Relaxed structures from a DFT study of interstitial O in Al2O3 (R-3c)

They can include metastable forms and reference structures, such as a clean host or a free molecule. Learned potentials proposed many of the starting structures, and made any amorphous part.

A periodic cell (Al76O115, charge +1, net moment 1 μB), relaxed in HSE06:
191
Lattice="4.7596 10.9917 -4.3321 7.1393 -9.6178 -4.3321 -11.8989 -1.374 -4.3321" pbc="T T T"
Al 0.017 0.003 -11.085
Al 0.022 -2.761 -10.606
Al -2.366 1.393 -10.613
Al 2.388 1.372 -10.591
O -0.672 -1.257 -9.771
O -3.302 0.026 -9.791
O 4.037 1.263 -9.754
O -3.112 2.866 -9.757
O -3.11 -5.368 -9.734
O -0.924 -4.108 -9.737
O 1.659 -2.86 -9.746
O -3.083 -2.814 -9.749
O 4.036 -1.26 -9.737
O 1.474 0.003 -9.743
O 6.223 0.003 -9.749
O -0.72 1.254 -9.749
O 1.658 2.85 -9.741
O -0.932 4.077 -9.733
O -3.117 5.375 -9.742
Al -2.271 -1.307 -9.002
Al -4.764 -5.511 -8.891
Al 0.001 -5.493 -8.909
Al 2.389 -1.376 -8.903
Al 7.146 -1.37 -8.903
Al 0.01 2.73 -8.892
Al -4.755 2.827 -8.915
Al 4.762 2.754 -8.921
Al -2.419 6.841 -8.86
Al -4.836 0.191 -8.559
Al -4.758 -8.263 -8.428
Al -2.389 -4.128 -8.408
Al 2.384 -4.12 -8.42
Al 0.043 0.017 -8.422
Al 4.759 0.006 -8.425
Al 9.53 0.004 -8.43
Al -2.369 4.114 -8.415
Al 2.379 4.119 -8.419
Al -4.757 8.25 -8.423
O -4.409 -2.126 -7.943
O -3.827 -9.625 -7.586
O -6.413 -8.357 -7.586
O -1.638 -8.361 -7.586
O -4.025 -6.812 -7.568
O 0.734 -6.756 -7.59
O -6.225 -5.521 -7.572
O -1.455 -5.495 -7.58
O 3.306 -5.493 -7.583
O 0.723 -4.227 -7.587
O 5.494 -4.226 -7.569
O -1.708 -2.591 -7.575
O 3.111 -2.632 -7.577
O 7.872 -2.623 -7.566
O 0.922 -1.374 -7.581
O 5.687 -1.364 -7.575
O 10.448 -1.367 -7.58
O -3.761 -1.037 -7.583
O -6.391 -0.114 -7.603
O -1.628 -0.103 -7.592
O 3.112 -0.108 -7.576
O 7.875 -0.105 -7.595
O -4.025 1.524 -7.604
O 0.739 1.49 -7.574
O 5.485 1.508 -7.607
O 10.257 1.488 -7.586
O -1.451 2.744 -7.575
O -6.215 2.755 -7.589
O 3.301 2.753 -7.583
O 8.063 2.761 -7.61
O -4.029 4.024 -7.583
O 0.728 4.008 -7.573
O 5.48 4.026 -7.598
O -6.408 5.609 -7.58
O 3.107 5.613 -7.582
O -3.841 6.872 -7.569
O 0.927 6.866 -7.561
O -6.402 8.132 -7.589
O -1.655 8.123 -7.557
O -4.024 9.73 -7.581
O -4.032 -4.359 -7.516
O -6.494 -2.703 -7.502
O -1.665 5.591 -7.547
Al 7.14 1.389 -6.814
Al -7.162 -6.877 -6.74
Al -2.36 -6.885 -6.739
Al 2.384 -6.868 -6.75
Al 0.006 -2.749 -6.743
Al 4.765 -2.739 -6.738
Al 9.526 -2.74 -6.738
Al -7.139 1.379 -6.741
Al -2.37 1.387 -6.74
Al 2.387 1.378 -6.733
Al -4.756 5.498 -6.731
Al -0.003 5.486 -6.722
Al 4.756 5.508 -6.745
Al -2.381 9.621 -6.732
Al -4.906 -3.029 -6.516
Al 2.384 -9.611 -6.258
Al 0.001 -5.494 -6.263
Al 4.763 -5.492 -6.259
Al 2.383 -1.371 -6.255
Al 7.137 -1.347 -6.258
Al -9.518 2.755 -6.252
Al -4.759 2.753 -6.26
Al 4.742 2.775 -6.283
Al 7.136 6.884 -6.266
Al -4.744 -5.624 -6.242
Al -7.152 -1.378 -6.246
Al -2.317 -1.38 -6.182
Al 0.005 2.752 -6.246
Al -2.378 6.866 -6.23
Al 2.38 6.871 -6.248
O 6.375 0.192 -5.475
O 6.406 2.721 -5.462
O 4.036 -9.726 -5.421
O 1.652 -8.125 -5.429
O 6.414 -8.13 -5.417
O -0.918 -6.87 -5.424
O 3.837 -6.863 -5.425
O -3.103 -5.633 -5.397
O 1.65 -5.601 -5.426
O 6.413 -5.608 -5.413
O -0.739 -4 -5.43
O 4.032 -4.005 -5.414
O -8.062 -2.756 -5.396
O -3.332 -2.764 -5.431
O 1.457 -2.746 -5.42
O 6.229 -2.724 -5.385
O -10.239 -1.481 -5.418
O -5.49 -1.546 -5.41
O -0.703 -1.482 -5.401
O 4.036 -1.481 -5.41
O -7.857 0.112 -5.422
O -3.1 0.1 -5.417
O 1.66 0.117 -5.412
O -10.436 1.375 -5.417
O -5.673 1.36 -5.43
O -0.919 1.371 -5.414
O 3.839 1.394 -5.419
O -7.863 2.637 -5.417
O -3.106 2.632 -5.419
O 1.653 2.641 -5.408
O -5.487 4.234 -5.417
O -0.725 4.234 -5.402
O 4.026 4.249 -5.419
O -3.303 5.495 -5.403
O 1.457 5.5 -5.405
O 6.207 5.526 -5.421
O -0.724 6.76 -5.402
O 4.028 6.768 -5.415
O 1.656 8.36 -5.416
O 6.412 8.362 -5.418
O 3.842 9.622 -5.419
O -5.507 -4.148 -5.311
Al 4.758 -8.237 -4.587
Al -2.377 -4.136 -4.566
Al 2.37 -4.122 -4.579
Al -9.511 0.003 -4.575
Al -4.759 -0.013 -4.576
Al 0.018 0.015 -4.559
Al 4.741 0.015 -4.585
Al -2.377 4.121 -4.569
Al 2.38 4.128 -4.569
Al 4.766 8.249 -4.579
Al 2.373 -6.858 -4.107
Al 4.738 -2.778 -4.098
Al 0.006 -2.743 -4.086
Al -7.13 1.374 -4.095
Al -2.374 1.379 -4.087
Al 2.381 1.389 -4.088
Al 0.005 5.503 -4.077
Al 4.75 5.505 -4.093
Al -4.76 -2.749 -3.99
O 3.098 -5.38 -3.255
O 0.915 -4.116 -3.257
O -1.656 -2.854 -3.261
O 3.095 -2.863 -3.251
O -6.208 -0.01 -3.261
O -1.451 0.003 -3.251
O -4.028 1.259 -3.258
O -4.02 -1.259 -3.245
O 0.734 -1.255 -3.247
O 3.308 0.012 -3.248
O 0.733 1.269 -3.247
O -1.647 2.864 -3.249
O 3.114 2.868 -3.249
O 0.928 4.13 -3.24
O 3.109 5.392 -3.241
Al -2.366 -1.368 -2.401
Al 2.381 -1.371 -2.406
Al 0.004 2.755 -2.406
Al 0.008 0.005 -1.922

A periodic cell (Al76O115), relaxed in HSE06:
191
Lattice="4.7596 10.9917 -4.3321 7.1393 -9.6178 -4.3321 -11.8989 -1.374 -4.3321" pbc="T T T"
Al 0.004 -0.007 -11.072
Al 0.007 -2.766 -10.603
Al -2.386 1.366 -10.579
Al 2.379 1.368 -10.589
O -0.909 -4.138 -9.751
O -3.062 -2.917 -9.843
O -0.713 -1.274 -9.762
O -3.11 2.866 -9.752
O -3.109 5.383 -9.753
O -3.106 -5.409 -9.75
O 1.652 -2.859 -9.748
O 4.029 -1.26 -9.745
O -3.314 -0.012 -9.714
O 1.456 -0.003 -9.745
O 6.217 0.001 -9.747
O -0.733 1.251 -9.741
O 4.029 1.261 -9.748
O 1.653 2.852 -9.744
O -0.926 4.103 -9.744
Al -2.343 -1.43 -8.974
Al -4.757 -5.516 -8.905
Al 0.008 -5.502 -8.907
Al 2.38 -1.374 -8.904
Al 7.139 -1.379 -8.912
Al 0.002 2.737 -8.9
Al 4.755 2.749 -8.908
Al -4.756 2.803 -8.903
Al -2.388 6.864 -8.9
Al -4.805 0.127 -8.45
Al -4.763 -8.264 -8.421
Al -2.376 -4.146 -8.431
Al 2.381 -4.121 -8.421
Al 0 0 -8.416
Al 4.757 0.001 -8.424
Al 9.521 -0.006 -8.427
Al -2.375 4.125 -8.423
Al 2.378 4.124 -8.425
Al -4.759 8.245 -8.426
O -3.947 -1.926 -8.036
O -3.836 -9.63 -7.579
O -6.416 -8.368 -7.577
O -1.648 -8.362 -7.583
O -4.033 -6.803 -7.573
O 0.731 -6.76 -7.584
O -6.225 -5.515 -7.585
O -1.453 -5.506 -7.582
O 3.303 -5.492 -7.575
O -4.026 -4.335 -7.57
O 0.73 -4.236 -7.581
O 5.488 -4.231 -7.579
O -6.439 -2.653 -7.561
O -1.649 -2.63 -7.587
O 3.107 -2.634 -7.58
O 7.862 -2.644 -7.603
O 0.922 -1.375 -7.58
O 5.681 -1.378 -7.588
O 10.452 -1.383 -7.6
O -6.437 -0.098 -7.602
O -1.649 -0.121 -7.575
O 3.108 -0.111 -7.58
O 7.869 -0.114 -7.586
O 0.73 1.486 -7.581
O 5.48 1.498 -7.593
O 10.242 1.476 -7.569
O -4.025 1.584 -7.592
O 8.057 2.741 -7.572
O -6.223 2.764 -7.581
O -1.452 2.752 -7.579
O 3.298 2.753 -7.583
O -4.03 4.05 -7.588
O 0.729 4.011 -7.582
O 5.482 4.017 -7.582
O -6.408 5.608 -7.585
O -1.652 5.607 -7.582
O 3.106 5.615 -7.588
O -3.837 6.875 -7.58
O 0.921 6.876 -7.592
O -6.407 8.129 -7.586
O -1.656 8.123 -7.57
O -4.029 9.728 -7.581
O -3.946 -0.824 -7.126
Al 9.519 -2.763 -6.765
Al 7.124 1.365 -6.753
Al -7.149 -6.879 -6.742
Al -2.376 -6.883 -6.741
Al 2.377 -6.865 -6.733
Al -4.806 -2.878 -6.713
Al 0 -2.752 -6.746
Al 4.759 -2.746 -6.739
Al -7.142 1.381 -6.739
Al -2.374 1.394 -6.73
Al 2.38 1.376 -6.738
Al -4.757 5.509 -6.737
Al -0.001 5.499 -6.743
Al 4.755 5.503 -6.745
Al -2.38 9.618 -6.738
Al 2.38 -9.61 -6.251
Al -4.755 -5.554 -6.26
Al -0.003 -5.496 -6.26
Al 4.759 -5.497 -6.254
Al -7.142 -1.378 -6.252
Al 2.379 -1.373 -6.256
Al 7.136 -1.371 -6.267
Al -9.518 2.738 -6.259
Al -4.754 2.765 -6.258
Al 0.005 2.755 -6.254
Al 4.751 2.759 -6.264
Al -2.38 6.873 -6.255
Al 2.379 6.873 -6.266
Al 7.139 6.878 -6.264
Al -2.342 -1.321 -6.187
O 6.364 0.148 -5.472
O 4.031 -9.729 -5.409
O 1.648 -8.128 -5.407
O 6.41 -8.136 -5.407
O -0.922 -6.871 -5.418
O 3.835 -6.868 -5.405
O -3.107 -5.62 -5.412
O 1.647 -5.607 -5.417
O 6.41 -5.615 -5.414
O -5.489 -4.051 -5.41
O -0.734 -4.004 -5.423
O 4.031 -4.01 -5.415
O -8.069 -2.754 -5.413
O -3.313 -2.738 -5.448
O 1.456 -2.748 -5.418
O 6.225 -2.744 -5.407
O -10.246 -1.486 -5.414
O -5.533 -1.523 -5.36
O -0.712 -1.476 -5.399
O 4.029 -1.488 -5.415
O -7.866 0.112 -5.416
O 1.654 0.115 -5.414
O -10.441 1.365 -5.417
O -5.671 1.367 -5.424
O -0.907 1.389 -5.41
O 3.831 1.383 -5.42
O -7.863 2.631 -5.416
O 1.653 2.64 -5.416
O -3.104 2.66 -5.411
O 6.409 2.676 -5.421
O -5.483 4.238 -5.413
O -0.728 4.239 -5.414
O 4.028 4.241 -5.42
O -3.301 5.505 -5.41
O 1.458 5.497 -5.425
O 6.211 5.514 -5.421
O -0.729 6.758 -5.424
O 4.028 6.762 -5.424
O 1.651 8.357 -5.422
O 6.409 8.357 -5.419
O 3.837 9.619 -5.415
O -3.059 0.168 -5.318
Al 4.756 -8.246 -4.565
Al -2.386 -4.119 -4.584
Al 2.375 -4.123 -4.576
Al -9.516 -0.003 -4.572
Al -4.76 -0.004 -4.563
Al 0.011 0.018 -4.56
Al 4.755 0.003 -4.58
Al -2.379 4.133 -4.57
Al 2.378 4.125 -4.577
Al 4.761 8.245 -4.579
Al 2.375 -6.872 -4.088
Al 4.753 -2.757 -4.093
Al -4.772 -2.739 -4.078
Al 0.003 -2.743 -4.091
Al -7.136 1.37 -4.092
Al -2.377 1.391 -4.065
Al 2.385 1.379 -4.091
Al -0.003 5.493 -4.097
Al 4.755 5.501 -4.097
O 3.101 -5.386 -3.25
O 0.918 -4.118 -3.255
O -1.656 -2.851 -3.261
O 3.102 -2.863 -3.252
O 0.922 4.121 -3.253
O 3.108 5.379 -3.259
O -4.028 -1.259 -3.245
O 0.732 -1.259 -3.246
O -6.216 0.004 -3.242
O -1.444 0.01 -3.23
O 3.299 0.001 -3.25
O -4.035 1.272 -3.227
O 0.735 1.267 -3.245
O -1.648 2.868 -3.239
O 3.107 2.864 -3.249
Al -2.376 -1.367 -2.404
Al 2.381 -1.372 -2.408
Al 0.004 2.75 -2.403
Al 0.002 0.001 -1.92

A periodic cell (Al76O115, charge -1, net moment 1 μB), relaxed in HSE06:
191
Lattice="4.7596 10.9917 -4.3321 7.1393 -9.6178 -4.3321 -11.8989 -1.374 -4.3321" pbc="T T T"
Al 0.004 -0.009 -11.069
Al 0.007 -2.769 -10.603
Al -2.388 1.368 -10.584
Al 2.379 1.37 -10.589
O -2.992 -2.952 -9.926
O -3.098 -5.422 -9.757
O -0.885 -4.154 -9.761
O -0.721 -1.275 -9.76
O -3.105 2.865 -9.753
O -3.108 5.383 -9.751
O 1.652 -2.86 -9.747
O 4.022 -1.258 -9.745
O -3.302 -0.001 -9.745
O 1.452 -0.002 -9.746
O 6.217 0.002 -9.747
O -0.734 1.254 -9.742
O 4.023 1.262 -9.749
O 1.65 2.855 -9.747
O -0.921 4.118 -9.748
Al -2.377 -1.444 -8.984
Al -4.747 -5.504 -8.899
Al 0.013 -5.508 -8.908
Al 2.375 -1.371 -8.904
Al 7.136 -1.381 -8.903
Al -4.753 2.735 -8.904
Al -0.002 2.745 -8.904
Al 4.756 2.749 -8.908
Al -2.376 6.866 -8.907
Al -2.375 -4.142 -8.459
Al -4.761 -8.254 -8.417
Al 2.378 -4.117 -8.42
Al -4.718 -0.05 -8.358
Al -0.024 -0.002 -8.415
Al 4.76 0 -8.424
Al 9.52 -0.007 -8.427
Al -2.381 4.119 -8.423
Al 2.377 4.125 -8.428
Al -4.757 8.238 -8.425
O -4.035 -1.92 -8.337
O -3.836 -9.626 -7.578
O -6.412 -8.363 -7.576
O -1.65 -8.359 -7.583
O -4.032 -6.787 -7.576
O 0.733 -6.756 -7.584
O -6.221 -5.504 -7.585
O -1.452 -5.503 -7.587
O 3.304 -5.486 -7.571
O -4.013 -4.303 -7.573
O 0.727 -4.23 -7.579
O 5.49 -4.229 -7.578
O 7.866 -2.655 -7.618
O -6.436 -2.635 -7.561
O -1.679 -2.63 -7.596
O 3.103 -2.633 -7.578
O 0.91 -1.374 -7.581
O 5.678 -1.391 -7.609
O 10.471 -1.391 -7.623
O -6.434 -0.12 -7.603
O -1.678 -0.121 -7.568
O 3.104 -0.111 -7.579
O 7.872 -0.112 -7.588
O -4.011 1.549 -7.59
O 0.727 1.484 -7.585
O 5.474 1.512 -7.614
O 10.249 1.478 -7.577
O -6.215 2.748 -7.579
O 8.059 2.745 -7.579
O -1.452 2.751 -7.577
O 3.294 2.756 -7.585
O -4.029 4.031 -7.585
O 0.728 4.012 -7.583
O 5.484 4.02 -7.584
O -6.399 5.6 -7.589
O -1.654 5.6 -7.583
O 3.108 5.612 -7.589
O -3.841 6.867 -7.581
O 0.921 6.872 -7.586
O -6.403 8.128 -7.582
O -4.028 9.727 -7.583
O -1.664 8.107 -7.55
Al 9.533 -2.781 -6.802
Al -4.719 -2.704 -6.806
O -4.034 -0.833 -6.827
Al -7.138 -6.872 -6.738
Al -2.382 -6.873 -6.743
Al 2.377 -6.861 -6.728
Al -0.024 -2.746 -6.748
Al 4.765 -2.738 -6.739
Al -7.128 1.362 -6.746
Al -2.375 1.39 -6.705
Al 2.378 1.378 -6.74
Al 7.113 1.375 -6.73
Al -4.754 5.497 -6.738
Al -0.003 5.502 -6.744
Al 4.758 5.497 -6.744
Al -2.375 9.619 -6.739
Al 2.377 -9.607 -6.26
Al -4.759 -5.491 -6.259
Al -0.004 -5.492 -6.263
Al 2.373 -1.376 -6.255
Al -9.507 2.729 -6.259
Al 4.763 2.747 -6.259
Al -4.745 2.753 -6.263
Al 0.006 2.758 -6.258
Al -2.381 6.876 -6.257
Al 2.378 6.871 -6.267
Al 7.141 6.866 -6.259
Al 4.764 -5.488 -6.249
Al -7.146 -1.39 -6.244
Al 7.157 -1.357 -6.24
Al -2.378 -1.307 -6.179
O 6.282 0.147 -5.571
O 4.032 -9.728 -5.41
O 1.65 -8.119 -5.406
O 6.413 -8.129 -5.403
O -0.922 -6.869 -5.42
O 3.841 -6.86 -5.403
O -3.106 -5.617 -5.412
O 1.649 -5.6 -5.416
O 6.416 -5.608 -5.411
O -5.489 -4.02 -5.416
O -0.736 -4.004 -5.423
O 4.036 -4.005 -5.413
O -8.085 -2.763 -5.412
O -3.302 -2.751 -5.419
O 1.451 -2.748 -5.416
O 6.231 -2.74 -5.41
O -10.25 -1.488 -5.41
O -0.722 -1.476 -5.403
O 4.022 -1.492 -5.414
O -7.872 0.113 -5.417
O 1.648 0.113 -5.415
O -10.438 1.364 -5.415
O -5.664 1.362 -5.421
O -0.887 1.404 -5.402
O 3.816 1.385 -5.421
O -7.854 2.624 -5.418
O 1.652 2.642 -5.418
O 6.41 2.642 -5.417
O -3.1 2.671 -5.404
O -5.475 4.232 -5.411
O -0.727 4.241 -5.412
O 4.034 4.232 -5.422
O -3.301 5.509 -5.408
O 1.464 5.491 -5.427
O 6.221 5.492 -5.418
O -0.728 6.752 -5.426
O 4.034 6.752 -5.428
O 6.404 8.349 -5.421
O 1.653 8.355 -5.421
O 3.84 9.617 -5.415
O -5.617 -1.524 -5.261
O -2.992 0.201 -5.236
Al 4.756 -8.245 -4.564
Al -2.389 -4.119 -4.58
Al 2.381 -4.118 -4.574
Al -9.514 -0.004 -4.57
Al -4.741 -0.02 -4.591
Al 0.005 0.018 -4.56
Al 4.752 0.011 -4.589
Al -2.379 4.14 -4.569
Al 2.385 4.12 -4.581
Al 4.761 8.239 -4.582
Al 2.377 -6.871 -4.087
Al -4.786 -2.75 -4.102
Al 0.003 -2.744 -4.093
Al 4.765 -2.743 -4.085
Al -7.13 1.366 -4.092
Al 2.382 1.375 -4.092
Al -0.001 5.491 -4.101
Al 4.776 5.488 -4.103
Al -2.367 1.406 -4.029
O 0.921 -4.122 -3.254
O -1.65 -2.854 -3.253
O 3.106 -2.864 -3.251
O 3.112 2.858 -3.25
O 0.928 4.118 -3.255
O 3.123 5.366 -3.269
O 3.107 -5.384 -3.249
O -4.027 -1.262 -3.244
O 0.733 -1.262 -3.248
O -6.218 0.019 -3.221
O -1.428 0.016 -3.207
O 3.289 -0.002 -3.249
O -4.033 1.283 -3.211
O 0.739 1.269 -3.24
O -1.64 2.879 -3.228
Al -2.379 -1.368 -2.404
Al 2.378 -1.377 -2.408
Al 0.012 2.754 -2.396
Al 0.002 0.001 -1.916
